Relaxed crystal structures

LaTaO4 (Cmc21), relaxed in PBE:
{"group": "Cmc2_1", "cell": {"a": 3.969, "b": 14.984, "c": 5.669}, "sites": [["La", "4a", 0.5, 0.3245, 0.45], ["Ta", "4a", 0, 0.4154, -0.0014], ["O", "4a", 0, 0.3366, 0.7318], ["O", "4a", 0, 0.3017, 0.2081], ["O", "4a", 0, 0.4717, 0.3378], ["O", "4a", 0.5, 0.4115, 0.0343]]}

La2Lu4O9 (C2/m), relaxed in PBE:
{"group": "C2/m", "cell": {"a": 14.527, "b": 3.495, "c": 8.73, "beta": 101.54}, "sites": [["La", "4i", 0.6338, 0, 0.4871], ["Lu", "4i", 0.6918, 0, 0.1299], ["Lu", "4i", 0.9703, 0, 0.1747], ["O", "4i", 0.124, 0, 0.2629], ["O", "4i", 0.8253, 0, 0.0343], ["O", "4i", 0.7843, 0, 0.3667], ["O", "4i", 0.4689, 0, 0.3273], ["O", "2b", 0, 0.5, 0]]}

LaLu3O6 (Pmc21), relaxed in PBE:
{"group": "Pmc2_1", "cell": {"a": 8.339, "b": 5.739, "c": 5.948}, "sites": [["La", "2a", 0, 0.2286, 0.048], ["Lu", "2b", 0.5, 0.2449, 0.9561], ["Lu", "4c", 0.2567, 0.7454, -0.0043], ["O", "2a", 0, 0.3694, 0.4484], ["O", "2b", 0.5, 0.1067, 0.5858], ["O", "4c", 0.3243, 0.4196, 0.1673], ["O", "4c", 0.1882, 0.0592, 0.8012]]}

LaLu2BiO6 (Pmn21), relaxed in PBE:
{"group": "Pmn2_1", "cell": {"a": 8.397, "b": 6.14, "c": 5.792}, "sites": [["La", "2a", 0, 0.8081, 0.485], ["Bi", "2a", 0, 0.2678, 0.0092], ["Lu", "4b", 0.2465, 0.7342, -0.0003], ["O", "2a", 0, 0.1893, 0.6335], ["O", "2a", 0, 0.7221, 0.8784], ["O", "4b", 0.3191, 0.9433, 0.6879], ["O", "4b", 0.195, 0.5718, 0.3283]]}

LaLu2BiO6 (Pmc21), no spin, relaxed in PBE:
{"group": "Pmc2_1", "cell": {"a": 8.403, "b": 5.811, "c": 6.096}, "sites": [["La", "2a", 0, 0.2315, 0.05], ["Bi", "2b", 0.5, 0.2587, 0.9673], ["Lu", "4c", 0.2501, 0.7525, -0.0003], ["O", "2a", 0, 0.3735, 0.445], ["O", "2b", 0.5, 0.1117, 0.5429], ["O", "4c", 0.3087, 0.4179, 0.1712], ["O", "4c", 0.1796, 0.0502, 0.7922]]}

LaLu2BiO6 (R3), relaxed in PBE:
{"group": "R3", "cell": {"a": 5.945, "c": 15.123}, "sites": [["La", "3a", 0, 0, 0.004], ["Bi", "3a", 0, 0, 0.514], ["Lu", "3a", 0, 0, 0.2254], ["Lu", "3a", 0, 0, 0.7309], ["O", "9b", 0.4042, 0.032, 0.9574], ["O", "9b", 0.9743, 0.5943, 0.4601]]}

La2Lu2Hf3O12 (P-1), relaxed in PBE:
{"group": "P-1", "cell": {"a": 6.435, "b": 6.382, "c": 6.78, "alpha": 96.53, "beta": 100.1, "gamma": 100.72}, "sites": [["Hf", "1a", 0, 0, 0], ["Lu", "2i", 0.1322, 0.3026, 0.6039], ["Hf", "2i", 0.6055, 0.155, 0.3393], ["La", "2i", 0.3027, 0.6148, 0.1331], ["O", "2i", 0.3243, 1.0041, 0.1284], ["O", "2i", 0.0634, 0.3046, 0.92], ["O", "2i", 0.9124, 0.0901, 0.2948], ["O", "2i", 0.4006, 0.5765, 0.8024], ["O", "2i", 0.8163, 0.4046, 0.5591], ["O", "2i", 0.5831, 0.8364, 0.4359]]}

La2Lu2Hf3O12 (P1), no spin, relaxed in PBE:
{"group": "P1", "cell": {"a": 6.42, "b": 6.591, "c": 6.505, "alpha": 100.7, "beta": 99.53, "gamma": 99.21}, "sites": [["Lu", "1a", 0, 0, 0], ["Hf", "1a", 0.1239, 0.3116, 0.5712], ["Hf", "1a", 0.5962, 0.1257, 0.2702], ["Hf", "1a", 0.282, 0.6013, 0.114], ["Lu", "1a", 0.8338, 0.6773, 0.3762], ["La", "1a", 0.3722, 0.8598, 0.678], ["La", "1a", 0.6917, 0.3952, 0.8448], ["O", "1a", 0.3161, 0.9239, 0.0698], ["O", "1a", 0.0758, 0.305, 0.888], ["O", "1a", 0.9228, 0.0689, 0.3302], ["O", "1a", 0.673, 0.0716, 0.957], ["O", "1a", 0.9513, 0.6721, 0.0766], ["O", "1a", 0.0086, 0.8578, 0.6773], ["O", "1a", 0.3797, 0.5589, 0.8135], ["O", "1a", 0.8076, 0.3913, 0.5213], ["O", "1a", 0.5471, 0.8171, 0.3622], ["O", "1a", 0.5273, 0.4081, 0.1717], ["O", "1a", 0.1744, 0.535, 0.3916], ["O", "1a", 0.3896, 0.1787, 0.5243]]}

La2Lu2Hf3O12 (P-1), relaxed in PBE:
{"group": "P-1", "cell": {"a": 6.528, "b": 6.46, "c": 6.619, "alpha": 99.36, "beta": 99.29, "gamma": 99.71}, "sites": [["Hf", "1a", 0, 0, 0], ["La", "2i", 0.1395, 0.3015, 0.6108], ["Hf", "2i", 0.5947, 0.1511, 0.3319], ["Lu", "2i", 0.2936, 0.6217, 0.1294], ["O", "2i", 0.3075, 0.9834, 0.139], ["O", "2i", 0.0644, 0.3166, 0.9607], ["O", "2i", 0.8895, 0.0748, 0.2891], ["O", "2i", 0.4237, 0.6035, 0.8321], ["O", "2i", 0.7997, 0.4025, 0.5672], ["O", "2i", 0.5549, 0.8298, 0.4102]]}
